Relaxed point defects in GaAl7N8 (Cm)

Each is one defect in a periodic cell, named by the atoms that it adds and removes. Nearby atoms may have rearranged, and its site needn't be the most stable one. Unless it was free, the lattice is the bulk crystal's, which may come from another functional.

Cd in place of one Ga atom (Al28CdGa3N32, charge -1), loosely relaxed in r2SCAN:
64
Lattice="-5.009 -6.2308 -5.3956 5.009 -6.2308 5.3956 -5.0095 -6.2308 5.397" pbc="T T T"
Al -4.992 -7.817 -2.68
N -4.37 -9.371 -1.814
Al -2.48 -9.354 -1.796
N -4.416 -6.229 -1.806
Al -2.513 -6.229 -1.805
Al -2.479 -3.104 -1.796
N -6.908 -12.46 0.003
Al -4.979 -12.46 0.005
Ga -5.017 -9.352 -0.006
N -1.893 -9.351 0.006
N -6.954 -9.332 -0.012
Al -4.992 -6.229 -0.005
N -1.958 -6.229 -0.002
N -1.894 -3.108 0.006
Al -7.492 -10.886 0.92
N -4.432 -10.917 0.944
Al -2.538 -10.894 0.909
N -4.388 -7.771 0.883
Al -2.499 -7.795 0.9
N 0.623 -7.787 0.912
Al -2.499 -4.664 0.9
N 0.623 -4.672 0.912
N 0.696 -10.693 1.029
N 0.695 -1.766 1.029
N -6.89 -14.015 2.727
Al -5.005 -14.019 2.717
N -1.894 -14.024 2.7
N -6.89 -10.905 2.727
Al -5.005 -10.901 2.717
N -1.894 -10.896 2.699
Al 0.017 -10.872 2.715
Al -4.99 -7.784 2.665
N -1.878 -7.809 2.686
Al 0.009 -7.793 2.687
Al 0.009 -4.666 2.687
N -1.878 -4.649 2.686
N -4.294 -6.229 3.334
N -4.413 -15.581 3.597
Al -2.509 -15.578 3.59
N -4.371 -12.46 3.558
Al -2.474 -12.459 3.589
N -4.413 -9.339 3.597
Al -2.509 -9.342 3.589
N 0.639 -9.318 3.581
Al -2.461 -6.229 3.568
N 0.556 -6.229 3.571
Al 2.459 -6.229 3.579
Al -4.988 -15.558 5.412
Ga -5.014 -12.46 5.388
N -1.889 -12.46 5.392
Al -4.988 -9.362 5.412
N -1.945 -9.357 5.383
Ga -0.008 -9.338 5.389
N 2.793 -6.229 5.39
Cd 4.983 -6.229 5.38
Al -2.497 -14.011 6.294
Al -2.498 -10.908 6.294
N 0.621 -10.917 6.278
Al -2.484 -7.803 6.315
N 0.577 -7.773 6.339
Al 2.47 -7.795 6.305
N -1.892 -14.009 8.089
N -1.892 -10.91 8.088
Al 0.019 -10.905 8.061

Cd in place of one Ga atom (Al28CdGa3N32, charge +1, atomic moments summing to 1.5 μB), loosely relaxed in r2SCAN:
64
Lattice="-5.009 -6.2308 -5.3956 5.009 -6.2308 5.3956 -5.0095 -6.2308 5.397" pbc="T T T"
Al -5.012 -7.811 -2.629
Al -7.518 -9.353 -1.805
N -4.369 -9.37 -1.82
Al -2.477 -9.351 -1.801
N -4.41 -6.228 -1.806
Al -2.505 -6.229 -1.799
Al -2.477 -3.108 -1.801
Al -5.02 -12.46 0.001
N -2.182 -12.46 0.004
Ga -5.013 -9.352 -0.009
N -1.896 -9.352 0.003
N -6.962 -9.34 -0.005
Al -4.992 -6.229 -0.004
N -1.95 -6.229 -0.002
N -1.897 -3.107 0.004
Al -7.46 -10.889 0.926
N -4.423 -10.934 0.929
Al -2.538 -10.855 0.938
N -4.387 -7.775 0.876
Al -2.498 -7.788 0.896
N 0.63 -7.799 0.923
Al -2.498 -4.67 0.897
N 0.629 -4.66 0.923
N 0.674 -10.698 1.04
N 0.674 -1.76 1.04
Al -4.997 -7.803 2.643
N -6.892 -14.014 2.718
Al -4.999 -14.011 2.715
N -1.896 -14.023 2.708
N -6.892 -10.906 2.718
Al -4.999 -10.909 2.716
N -1.896 -10.897 2.708
N -1.882 -7.803 2.687
Al 0.009 -7.791 2.697
N -1.881 -4.655 2.687
Al 0.009 -4.668 2.698
Al -0.003 -10.877 2.765
N -4.323 -6.229 3.338
Al 2.475 -6.229 3.536
N -4.413 -15.581 3.59
N -4.374 -12.46 3.563
Al -2.483 -12.46 3.603
N -4.414 -9.339 3.59
Al -2.51 -9.337 3.59
N 0.64 -9.319 3.576
Al -2.46 -6.229 3.552
N 0.577 -6.23 3.595
Cd -4.979 -6.23 5.349
Al -5.013 -15.529 5.376
Ga -5.018 -12.46 5.383
N -1.887 -12.46 5.396
Al -5.014 -9.391 5.376
N -1.953 -9.349 5.39
Ga -0.004 -9.337 5.386
N -1.936 -6.229 5.391
Al -2.486 -14.008 6.296
Al -2.487 -10.912 6.296
N 0.622 -10.914 6.271
Al -2.451 -7.8 6.322
N 0.586 -7.755 6.324
Al 2.471 -7.834 6.335
Al 0.013 -10.885 8.038
N -1.889 -14.015 8.091
N -1.888 -10.905 8.09

Cd in place of one Ga atom (Al28CdGa3N32, charge +3), loosely relaxed in r2SCAN:
64
Lattice="-5.009 -6.2308 -5.3956 5.009 -6.2308 5.3956 -5.0095 -6.2308 5.397" pbc="T T T"
N -3.985 -6.905 -3.988
N -3.986 -5.574 -3.988
Al -5.042 -7.703 -2.486
N -4.399 -9.327 -1.878
Al -7.521 -9.355 -1.818
Al -2.521 -9.363 -1.84
Al -2.526 -6.23 -1.717
N -4.425 -6.232 -1.565
N -7.026 -9.378 -0.003
N -1.923 -9.364 -0.012
Ga -5.044 -9.34 -0.032
N -1.938 -6.23 0.046
Ga -0.006 -6.227 0.004
N -1.921 -3.096 -0.012
Al -7.249 -10.994 0.88
N -4.462 -10.907 0.909
Al -2.586 -10.881 0.927
N -4.417 -7.804 0.9
Al -2.544 -7.786 0.922
N 0.615 -7.836 0.909
Al -2.541 -4.672 0.919
N 0.615 -4.617 0.91
Al -5.014 -7.807 2.645
N -6.908 -13.998 2.736
Al -5.004 -13.985 2.67
N -1.89 -14.01 2.689
N -6.91 -10.923 2.737
Al -5.007 -10.932 2.676
N -1.892 -10.911 2.689
N -1.897 -7.827 2.671
Al -0.031 -7.812 2.67
N -1.897 -4.632 2.671
Al -0.03 -4.647 2.672
Al -0.034 -10.991 2.911
N -4.258 -6.226 3.286
N 0.611 -9.364 3.511
Al -2.412 -6.229 3.526
N 0.551 -6.23 3.484
Al 2.406 -6.232 3.508
N -4.424 -15.565 3.561
N -4.388 -12.46 3.562
Al -2.501 -12.461 3.611
N -4.423 -9.353 3.565
Al -2.512 -9.335 3.578
Al 2.489 -9.328 3.556
Al -5.148 -15.266 5.194
Al -5.144 -9.639 5.2
N -1.751 -6.231 5.29
Al 0.129 -6.229 5.315
N -1.943 -12.461 5.419
N -2.012 -9.314 5.392
Ga -0.031 -9.347 5.358
N 2.695 -6.228 5.383
Al -0.046 -12.461 5.529
Al -2.506 -14.032 6.299
Al -2.506 -10.89 6.298
N 0.595 -10.885 6.287
N 0.554 -7.781 6.3
Al 2.434 -7.808 6.319
Al -2.243 -7.701 6.273
Al -0.001 -10.878 8.026
N -1.902 -14.016 8.086
N -1.901 -10.906 8.086
Cd -0.269 -12.394 10.465

Cd in place of one Ga atom (Al28CdGa3N32, atomic moments summing to 0.7 μB), loosely relaxed in r2SCAN:
64
Lattice="-5.009 -6.2308 -5.3956 5.009 -6.2308 5.3956 -5.0095 -6.2308 5.397" pbc="T T T"
Al -4.99 -7.808 -2.667
N -4.368 -9.365 -1.818
Al -2.477 -9.347 -1.803
N -4.406 -6.226 -1.807
Al -2.502 -6.228 -1.801
Al -2.466 -3.095 -1.797
Al -4.982 -12.452 -0.001
N -2.181 -12.429 -0.007
N -6.966 -9.333 -0.01
Ga -5.017 -9.347 -0.009
N -1.897 -9.345 0.003
Al -4.986 -6.224 -0.006
N -1.946 -6.223 -0.001
N -1.881 -3.095 0.006
Al -7.453 -10.895 0.922
N -4.438 -10.913 0.939
Al -2.55 -10.872 0.918
N -4.386 -7.768 0.876
Al -2.497 -7.786 0.897
N 0.631 -7.799 0.915
Al -2.489 -4.657 0.897
N 0.634 -4.66 0.914
N 0.689 -10.689 1.041
N 0.716 -1.744 1.03
N -6.878 -14.01 2.725
Al -4.992 -14.009 2.71
N -1.885 -14.017 2.7
N -6.892 -10.9 2.725
Al -5.001 -10.897 2.717
N -1.895 -10.89 2.698
Al -4.988 -7.787 2.652
N -1.872 -7.806 2.681
Al 0.013 -7.786 2.692
Al 0.013 -4.661 2.69
N -1.875 -4.648 2.685
Al 0.001 -10.875 2.755
N -4.296 -6.227 3.339
N -4.408 -15.579 3.589
Al -2.504 -15.575 3.583
N -4.367 -12.454 3.559
Al -2.474 -12.455 3.591
N -4.408 -9.332 3.593
Al -2.504 -9.334 3.588
N 0.652 -9.317 3.568
Al -2.451 -6.231 3.557
N 0.568 -6.224 3.574
Al 2.47 -6.216 3.565
Al -5.011 -15.537 5.379
Ga -5.01 -12.457 5.383
N -1.883 -12.457 5.39
Al -4.985 -9.358 5.396
N -1.93 -9.354 5.379
Ga 0.006 -9.333 5.384
N -1.903 -6.23 5.392
Al -2.485 -14.004 6.295
Al -2.482 -10.904 6.29
N 0.632 -10.912 6.273
Al -2.448 -7.807 6.318
N 0.598 -7.76 6.327
Al 2.488 -7.788 6.309
Al 0.019 -10.897 8.047
N -1.885 -14 8.089
N -1.885 -10.9 8.084
Cd -0.009 -12.469 10.758

Cd in place of one Ga atom (Al28CdGa3N32, charge +2, atomic moments summing to 0.7 μB), loosely relaxed in r2SCAN:
64
Lattice="-5.009 -6.2308 -5.3956 5.009 -6.2308 5.3956 -5.0095 -6.2308 5.397" pbc="T T T"
N -4.069 -6.95 -4.048
N -4.065 -5.511 -4.045
Al -5.026 -7.685 -2.528
N -4.397 -9.32 -1.884
Al -7.517 -9.359 -1.809
Al -2.512 -9.352 -1.836
Al -2.524 -6.228 -1.746
N -4.418 -6.229 -1.572
N -7.03 -9.39 0.01
Ga -5.049 -9.351 -0.035
N -1.915 -9.366 -0.007
N -1.943 -6.228 0.038
Ga -0.011 -6.228 -0.004
N -1.914 -3.09 -0.007
Al -7.324 -11.011 0.914
N -4.447 -10.904 0.916
Al -2.572 -10.885 0.93
N -4.415 -7.809 0.889
Al -2.537 -7.788 0.915
N 0.615 -7.84 0.906
Al -2.536 -4.668 0.915
N 0.615 -4.617 0.906
Al -5.006 -7.806 2.635
N -6.881 -14.006 2.749
Al -5.002 -13.992 2.683
N -1.892 -14.014 2.702
N -6.88 -10.912 2.75
Al -5.002 -10.927 2.684
N -1.891 -10.903 2.701
N -1.889 -7.824 2.67
Al -0.023 -7.813 2.671
N -1.889 -4.633 2.67
Al -0.023 -4.644 2.671
Al -0.016 -11.004 2.868
N -4.251 -6.228 3.25
N 0.612 -9.368 3.511
Al -2.413 -6.228 3.533
N 0.547 -6.229 3.49
Al 2.407 -6.228 3.52
N -4.413 -15.576 3.569
N -4.371 -12.46 3.564
Al -2.487 -12.459 3.616
N -4.413 -9.342 3.569
Al -2.508 -9.328 3.586
Al 2.497 -9.335 3.56
Al -5.125 -15.321 5.218
Al -5.124 -9.597 5.218
N -1.761 -6.229 5.305
Al 0.121 -6.229 5.333
N -1.938 -12.459 5.43
N -2.02 -9.298 5.405
Ga -0.04 -9.337 5.36
N 2.687 -6.228 5.383
Al -0.035 -12.46 5.518
Al -2.504 -14.036 6.302
Al -2.504 -10.883 6.302
N 0.595 -10.879 6.283
N 0.563 -7.784 6.311
Al 2.438 -7.802 6.326
Al -2.317 -7.678 6.309
Al 0.004 -10.881 8.029
N -1.9 -14.013 8.089
N -1.9 -10.905 8.089
Cd -0.266 -12.455 10.442

Ni in place of one Al atom (Al27Ga4N32Ni, charge -1, atomic moments summing to 1.8 μB), relaxed in r2SCAN:
64
Lattice="-5.009 -6.2308 -5.3956 5.009 -6.2308 5.3956 -5.0095 -6.2308 5.397" pbc="T T T"
Al -5.007 -7.787 -2.697
N -4.377 -9.346 -1.849
Al -2.486 -9.342 -1.807
N -4.419 -6.232 -1.795
Al -2.51 -6.228 -1.786
Al -2.485 -3.115 -1.78
N -6.95 -9.266 -0.063
Ga -5.035 -9.347 -0.007
N -1.911 -9.343 -0.009
Al -5.004 -6.233 0.005
N -1.959 -6.243 0.022
Ga -0.007 -6.235 0
N -1.901 -3.1 0.028
Al 0.004 -3.108 0.004
N -4.402 -10.936 0.926
Al -2.497 -10.899 0.904
N 0.52 -10.873 0.92
N -4.395 -7.757 0.924
Al -2.505 -7.803 0.905
N 0.614 -7.82 0.92
Al -2.497 -4.669 0.906
N 0.61 -4.641 0.919
N 0.614 -1.585 0.921
Ni -7.482 -10.907 0.957
N -6.908 -14.01 2.7
Al -5.008 -14.014 2.7
N -1.894 -14.012 2.69
Al -5.006 -10.906 2.72
N -1.908 -10.9 2.71
Al 0.003 -10.901 2.694
Al -5.005 -7.788 2.701
N -1.895 -7.805 2.687
Al 0.002 -7.794 2.698
N -1.898 -4.668 2.697
Al 0 -4.669 2.7
N -6.863 -10.907 2.863
N -4.387 -6.23 3.55
N -4.422 -15.575 3.588
Al -2.513 -15.573 3.589
N -4.372 -12.471 3.566
Al -2.481 -12.464 3.601
N -4.407 -9.335 3.604
Al -2.508 -9.343 3.596
N 0.625 -9.344 3.564
Al -2.487 -6.235 3.593
N 0.6 -6.229 3.582
Al 2.498 -6.232 3.586
N -1.876 -6.315 5.331
Ga -5.009 -18.679 5.396
Al -4.998 -15.586 5.399
N -1.899 -12.449 5.405
N -1.957 -9.358 5.4
Ga -0.008 -9.343 5.397
Al -0.009 -6.233 5.389
N 3.038 -6.232 5.384
Al -2.501 -14.02 6.296
Al -2.506 -10.907 6.304
N 0.617 -10.934 6.317
Al -2.5 -7.775 6.291
N 0.615 -7.758 6.32
Al 2.505 -7.78 6.304
N -1.896 -14.018 8.098
N -1.896 -10.907 8.095
Al 0.004 -10.905 8.097

Ni in place of one Al atom (Al27Ga4N32Ni, charge +1, atomic moments summing to 1.7 μB), loosely relaxed in r2SCAN:
64
Lattice="-5.009 -6.2308 -5.3956 5.009 -6.2308 5.3956 -5.0095 -6.2308 5.397" pbc="T T T"
Al -5.01 -7.793 -2.689
Al -2.483 -9.354 -1.799
N -4.388 -9.348 -1.829
Al -2.524 -6.261 -1.792
N -4.418 -6.236 -1.797
Al -4.982 -12.463 0.004
N -1.939 -12.451 0.005
Ga -5.001 -9.36 0.001
N -1.891 -9.351 0.007
N -7 -9.335 -0.015
Al -5.006 -6.232 0.006
N -1.961 -6.234 -0.001
Ga -0.008 -6.219 -0.002
N -1.9 -3.114 0.003
Ni -7.51 -10.901 0.908
N -4.393 -10.936 0.923
Al -2.499 -10.896 0.91
N 0.627 -10.844 0.928
N -4.405 -7.768 0.918
Al -2.499 -7.794 0.907
N 0.605 -7.804 0.928
Al -2.503 -4.671 0.9
N 0.615 -4.639 0.923
N 0.614 -1.588 0.926
N -6.906 -14.022 2.707
Al -5.006 -14.014 2.699
N -1.898 -14.026 2.705
N -6.926 -10.916 2.726
Al -4.991 -10.913 2.698
N -1.883 -10.899 2.697
Al 0.015 -10.895 2.745
Al -5.006 -7.79 2.702
N -1.903 -7.791 2.703
Al -0.004 -7.784 2.707
N -1.895 -4.67 2.695
Al 0.006 -4.672 2.699
N -4.421 -15.575 3.589
Al -2.53 -15.586 3.555
N -4.384 -12.46 3.558
Al -2.483 -12.464 3.596
N -4.424 -9.353 3.593
Al -2.51 -9.344 3.594
N 0.623 -9.335 3.566
Al 2.508 -9.323 3.607
N -4.382 -6.228 3.556
Al -2.491 -6.223 3.576
N 0.595 -6.228 3.603
Al 2.502 -6.225 3.591
Al -4.999 -15.532 5.379
N -1.903 -12.466 5.399
Al -5.003 -9.351 5.399
N -1.957 -9.347 5.394
Ga -0.005 -9.344 5.402
Ga -4.998 -6.255 5.38
N -1.892 -6.25 5.39
Al -2.525 -13.991 6.327
Al -2.505 -10.908 6.305
N 0.612 -10.936 6.316
Al -2.507 -7.802 6.321
N 0.621 -7.754 6.318
Al 2.516 -7.791 6.304
N -1.896 -14.014 8.103
N -1.899 -10.909 8.098
Al -0.002 -10.904 8.091

Ni in place of one Al atom (Al27Ga4N32Ni, charge +3), relaxed in r2SCAN:
64
Lattice="-5.009 -6.2308 -5.3956 5.009 -6.2308 5.3956 -5.0095 -6.2308 5.397" pbc="T T T"
Al -5.042 -7.842 -2.747
Al -7.527 -9.372 -1.803
Al -2.488 -9.355 -1.81
N -4.387 -9.34 -1.831
N -4.432 -6.195 -1.838
Al -2.444 -6.23 -1.822
Al -2.418 -3.139 -1.811
N -6.987 -9.364 0.007
Ga -5.019 -9.353 -0.001
N -1.907 -9.347 -0.001
Al -0.029 -9.293 -0.015
N -1.971 -6.239 -0.017
N -1.913 -3.129 -0.009
Ga -0.041 -0.07 -0.024
Al -2.506 -10.907 0.835
Al -7.444 -10.924 0.926
N -4.387 -10.945 0.917
N -4.409 -7.76 0.907
Al -2.516 -7.795 0.895
N 0.61 -7.815 0.91
Al -2.499 -4.679 0.909
N 0.601 -4.652 0.917
N 0.613 -1.602 0.908
N 0.59 -10.884 0.998
Al -0.035 -7.752 2.648
N -6.911 -14.021 2.699
Al -5.003 -14.036 2.694
N -1.908 -14.043 2.692
N -6.879 -10.917 2.701
Al -4.987 -10.916 2.693
N -1.858 -10.914 2.691
Ni -0.009 -10.906 2.707
Al -5.005 -7.792 2.698
N -1.91 -7.793 2.692
N -1.899 -4.677 2.698
Al -0.01 -4.68 2.694
N -4.369 -12.469 3.542
N 0.603 -9.404 3.522
N -4.422 -15.594 3.61
Al -2.488 -12.53 3.623
N -4.406 -9.361 3.581
Al -2.518 -9.3 3.615
N 0.589 -6.254 3.596
N -4.388 -6.23 3.572
Al -2.49 -6.223 3.595
Al 2.493 -6.242 3.58
Ga -5.014 -12.454 5.381
N -1.906 -12.47 5.4
Al -0.027 -12.449 5.445
Al -5.005 -9.368 5.386
N -1.964 -9.359 5.394
Ga -0.041 -9.377 5.446
N -1.915 -6.237 5.402
Al -0.001 -6.246 5.392
N 3.047 -6.246 5.39
Al -2.506 -14.025 6.303
Al -2.519 -10.92 6.309
N 0.613 -10.94 6.324
Al -2.503 -7.792 6.302
N 0.606 -7.779 6.297
Al 2.499 -7.811 6.289
N -1.907 -14.033 8.097
N -1.908 -10.919 8.096
Al -0.013 -10.912 8.106

Ni in place of one Al atom (Al27Ga4N32Ni, charge -3), loosely relaxed in r2SCAN:
64
Lattice="-5.009 -6.2308 -5.3956 5.009 -6.2308 5.3956 -5.0095 -6.2308 5.397" pbc="T T T"
Al -5.008 -7.787 -2.702
N -4.376 -9.349 -1.863
Al -2.54 -6.166 -1.915
Al -2.503 -3.148 -1.886
Al -7.507 -9.343 -1.794
Al -2.492 -9.325 -1.818
N -4.464 -6.259 -1.758
N -6.934 -9.247 -0.077
Al -5.025 -12.436 -0.001
Ga -5.061 -9.368 0.002
N -1.921 -9.302 -0.036
N -1.98 -6.232 -0.027
N -1.911 -3.089 -0.009
N 0.323 -10.861 0.829
N -4.318 -10.926 0.906
Al -2.403 -10.888 0.898
N -4.393 -7.76 0.927
Al -2.513 -7.778 0.879
N 0.601 -7.796 0.907
Al -2.499 -4.659 0.865
N 0.602 -4.635 0.9
N 0.602 -1.594 0.91
Ni -7.813 -10.905 1.384
N -6.889 -14.016 2.699
Al -4.995 -13.992 2.692
N -1.885 -14.014 2.669
Al -4.898 -10.896 2.699
N -1.868 -10.888 2.728
Al 0.115 -10.897 2.654
Al -4.993 -7.79 2.695
N -1.888 -7.786 2.657
Al -0.001 -7.777 2.691
N -1.897 -4.66 2.665
Al -0.003 -4.662 2.682
N -6.669 -10.89 2.952
N -4.371 -6.227 3.524
N -4.41 -15.558 3.565
N -4.309 -12.479 3.563
Al -2.427 -12.46 3.607
N -4.345 -9.307 3.602
Al -2.458 -9.325 3.603
N 0.593 -9.304 3.597
Al -2.468 -6.22 3.604
N 0.607 -6.209 3.566
Al 2.497 -6.229 3.578
N -1.833 -6.342 5.297
Al -5.007 -15.552 5.366
Ga -5.039 -12.453 5.358
Al -0.009 -12.469 5.418
N -1.907 -12.446 5.431
Al -5.015 -9.337 5.37
N -1.969 -9.34 5.425
Ga -0.026 -9.315 5.413
Ga -5.003 -6.233 5.365
N 3.034 -6.247 5.361
Al -2.506 -14.067 6.3
Al -2.51 -10.897 6.302
N 0.612 -10.924 6.314
Al 2.508 -7.782 6.284
Al -2.505 -7.698 6.299
N 0.628 -7.738 6.324
N -1.881 -13.995 8.096
N -1.892 -10.897 8.096
Al 0.012 -10.894 8.096

Ni in place of one Al atom (Al27Ga4N32Ni, charge -2, atomic moments summing to 1 μB), relaxed in r2SCAN:
64
Lattice="-5.009 -6.2308 -5.3956 5.009 -6.2308 5.3956 -5.0095 -6.2308 5.397" pbc="T T T"
Al -5.002 -7.781 -2.71
N -4.368 -9.341 -1.865
Al -2.488 -3.129 -1.852
Al -2.483 -9.338 -1.814
N -4.42 -6.228 -1.798
Al -2.505 -6.231 -1.803
N -6.92 -9.214 -0.121
Al -5.031 -12.451 -0.004
Ga -5.034 -9.352 -0.016
N -1.915 -9.326 -0.021
Al -5.007 -6.233 0.003
N -1.962 -6.244 0.017
Ga -0.01 -6.227 -0.012
N -1.905 -3.092 -0.001
N -4.374 -10.928 0.92
Al -2.468 -10.892 0.902
N 0.433 -10.857 0.913
N -4.39 -7.753 0.92
Al -2.505 -7.797 0.903
N 0.607 -7.803 0.914
Al -2.495 -4.661 0.882
N 0.61 -4.632 0.908
N 0.619 -1.582 0.91
Ni -7.589 -10.668 1.095
N -6.899 -14.016 2.697
Al -5.001 -14.007 2.692
N -1.885 -14.003 2.664
Al -4.993 -10.911 2.709
N -1.912 -10.895 2.723
Al 0.006 -10.89 2.687
Al -4.995 -7.779 2.697
N -1.894 -7.798 2.68
Al -0.001 -7.783 2.694
N -1.893 -4.663 2.674
Al 0.002 -4.664 2.69
N -6.817 -10.936 2.907
N -4.373 -6.222 3.543
N -4.416 -15.567 3.578
Al -2.505 -15.568 3.57
N -4.354 -12.476 3.563
Al -2.469 -12.468 3.605
N -4.396 -9.328 3.595
Al -2.501 -9.334 3.601
N 0.613 -9.333 3.568
Al -2.469 -6.22 3.614
N 0.608 -6.218 3.573
Al 2.503 -6.224 3.583
N -1.844 -6.345 5.318
Ga -4.99 -18.666 5.392
Al -4.997 -15.573 5.394
N -1.899 -12.449 5.413
N -1.959 -9.358 5.406
Al -5.01 -9.331 5.385
Ga -0.011 -9.331 5.396
N 3.046 -6.227 5.373
Al -2.503 -14.057 6.303
Al -2.503 -10.906 6.299
N 0.618 -10.929 6.311
N 0.627 -7.751 6.318
Al 2.512 -7.774 6.281
Al -2.488 -7.746 6.282
N -1.879 -13.993 8.101
N -1.888 -10.901 8.09
Al 0.013 -10.9 8.094

Ni in place of one Al atom (Al27Ga4N32Ni, charge +2, atomic moments summing to 0.9 μB), relaxed in r2SCAN:
64
Lattice="-5.009 -6.2308 -5.3956 5.009 -6.2308 5.3956 -5.0095 -6.2308 5.397" pbc="T T T"
Al -5.03 -7.824 -2.717
Al -7.524 -9.359 -1.804
N -4.384 -9.343 -1.829
Al -2.488 -9.345 -1.807
N -4.442 -6.222 -1.781
Al -2.469 -6.221 -1.809
Al -2.432 -3.132 -1.812
N -6.919 -12.453 0.009
N -6.974 -9.349 0.004
Ga -5.011 -9.344 0.004
N -1.904 -9.334 -0.002
N -1.963 -6.227 -0.01
N -1.909 -3.117 -0.007
Ga -0.027 -0.035 -0.006
Al -7.464 -10.901 0.919
N -4.375 -10.937 0.924
Al -2.488 -10.894 0.853
N 0.597 -10.835 0.945
N -4.402 -7.756 0.925
Al -2.512 -7.785 0.9
N 0.613 -7.801 0.905
Al -2.5 -4.669 0.91
N 0.605 -4.639 0.921
N 0.614 -1.586 0.922
N -6.908 -14.007 2.704
Al -4.998 -14.02 2.694
N -1.902 -14.037 2.696
N -6.884 -10.913 2.7
Al -4.987 -10.908 2.697
N -1.858 -10.914 2.703
Ni 0.017 -10.922 2.697
Al -5.001 -7.787 2.707
N -1.902 -7.785 2.695
Al -0.022 -7.759 2.652
N -1.896 -4.67 2.7
Al -0.003 -4.673 2.699
N -4.359 -12.457 3.544
N 0.611 -9.375 3.522
N -4.418 -15.575 3.599
Al -2.47 -12.51 3.624
N -4.4 -9.353 3.592
Al -2.506 -9.303 3.614
N -4.385 -6.221 3.576
Al -2.487 -6.218 3.598
N 0.593 -6.247 3.595
Al 2.498 -6.234 3.585
Al -5.026 -15.521 5.376
N -1.905 -12.463 5.412
Al -0.018 -12.455 5.448
Ga -5.008 -12.443 5.381
Al -5.001 -9.351 5.396
Ga -0.027 -9.371 5.424
N -1.959 -9.347 5.4
Al 0.006 -6.233 5.394
N 3.053 -6.235 5.392
Al -2.503 -14.017 6.306
Al -2.513 -10.909 6.311
N 0.614 -10.933 6.327
Al -2.499 -7.779 6.306
N 0.61 -7.769 6.297
Al 2.504 -7.798 6.295
N -1.901 -14.025 8.101
N -1.903 -10.909 8.1
Al -0.007 -10.899 8.108

Ni in place of one Al atom (Al55Ga8N64Ni, atomic moments summing to 2.6 μB), relaxed in r2SCAN:
128
Lattice="-10.0185 -6.2308 0.0015 10.0185 -6.2308 -0.0015 -0.0005 -6.2308 10.7926" pbc="T T T"
N -1.905 -9.343 0.001
Al -4.995 -6.233 0.002
N 3.108 -6.226 0.003
Al 5.015 -6.231 0.001
Ga -5.006 -3.118 0.002
N -1.898 -3.117 0.004
Al 0.008 -3.113 0.002
Ga 5.006 -3.114 0
Al -2.497 -10.901 0.907
N 0.564 -10.873 0.922
Ni 2.504 -10.909 0.909
Al -7.512 -7.794 0.911
N -4.391 -7.759 0.928
Al -2.499 -7.79 0.908
N 0.614 -7.82 0.924
Al 2.504 -7.776 0.912
N 5.625 -7.756 0.924
Al 7.518 -7.794 0.906
N -4.394 -4.707 0.925
Al -2.501 -4.67 0.908
Al 2.505 -4.676 0.908
N 5.626 -4.705 0.923
N 0.61 -4.64 0.925
N 0.615 -1.589 0.925
Al -5.007 -10.906 2.703
N -1.902 -10.899 2.706
Al 0 -10.901 2.711
Al -10.017 -7.789 2.704
N -6.907 -7.785 2.703
Al -5.006 -7.785 2.704
N -1.897 -7.792 2.703
Al 0.001 -7.792 2.702
N 3.111 -7.783 2.702
Al 5.013 -7.786 2.702
N 8.121 -7.793 2.701
Al -4.997 -4.676 2.704
N -1.896 -4.669 2.701
Al 0.004 -4.67 2.705
N 3.111 -4.677 2.701
N 3.128 -10.908 2.751
Al -2.488 -12.463 3.599
N 0.591 -12.462 3.597
Al 2.493 -12.47 3.599
Al -7.495 -9.346 3.598
N -4.418 -9.346 3.598
Al -2.514 -9.344 3.596
N 0.625 -9.346 3.563
Al 2.518 -9.337 3.602
N 5.606 -9.344 3.596
Al 7.508 -9.346 3.593
N -4.378 -6.234 3.563
Al -2.484 -6.231 3.598
N 0.592 -6.232 3.596
Al 2.497 -6.23 3.594
N 5.635 -6.23 3.561
N 0.627 -3.114 3.56
N -1.901 -12.461 5.401
Al 0.006 -12.462 5.398
N 3.054 -12.464 5.4
N -6.911 -9.348 5.4
Al -5.004 -9.346 5.399
N -1.956 -9.346 5.397
Ga -0.003 -9.345 5.398
N 3.108 -9.343 5.404
Al 5.015 -9.346 5.395
N 8.063 -9.345 5.394
Ga -5.011 -6.231 5.396
N -1.901 -6.231 5.401
Al 0.005 -6.229 5.397
N 3.053 -6.229 5.393
Ga 5.007 -6.23 5.396
Ga -0.002 -3.116 5.396
Al -2.503 -14.016 6.303
N 0.613 -13.988 6.319
Al 2.506 -14.025 6.301
Al -7.511 -10.901 6.304
N -4.396 -10.872 6.321
Al -2.503 -10.907 6.303
N 0.613 -10.936 6.319
Al 2.507 -10.901 6.302
N 5.621 -10.871 6.319
Al 7.514 -10.906 6.3
N -4.397 -7.821 6.321
Al -2.503 -7.785 6.303
N 0.612 -7.755 6.32
Al 2.506 -7.789 6.301
N 5.622 -7.82 6.32
N 0.613 -4.705 6.321
Al -5.006 -14.019 8.101
N -1.896 -14.015 8.097
Al 0.003 -14.017 8.097
N 3.112 -14.022 8.094
N -6.907 -10.9 8.097
Al -5.006 -10.902 8.099
N -1.894 -10.907 8.097
Al 0.005 -10.905 8.098
N 3.111 -10.9 8.097
Al 5.011 -10.901 8.098
N 8.117 -10.908 8.094
Al -5.006 -7.792 8.101
N -1.897 -7.785 8.097
Al 0.002 -7.786 8.098
N 3.112 -7.795 8.092
Al -0.002 -4.675 8.099
Al -2.489 -15.576 8.991
N 0.59 -15.577 8.991
Al 2.492 -15.579 8.979
Al -7.5 -12.461 8.985
N -4.412 -12.46 8.992
Al -2.509 -12.461 8.989
N 0.627 -12.462 8.957
Al 2.523 -12.462 8.993
N 5.599 -12.462 8.992
Al 7.504 -12.462 8.987
N -4.38 -9.348 8.957
Al -2.484 -9.347 8.994
N 0.592 -9.345 8.993
Al 2.497 -9.345 8.99
N 5.634 -9.345 8.957
N 0.624 -6.23 8.956
Al 0.003 -15.569 10.789
N 3.066 -15.539 10.769
N -6.895 -12.503 10.773
N -1.955 -12.46 10.791
Ga -0.001 -12.461 10.791
N 8.056 -12.465 10.789
N 3.053 -9.352 10.79
Ga -0.007 -6.239 10.787
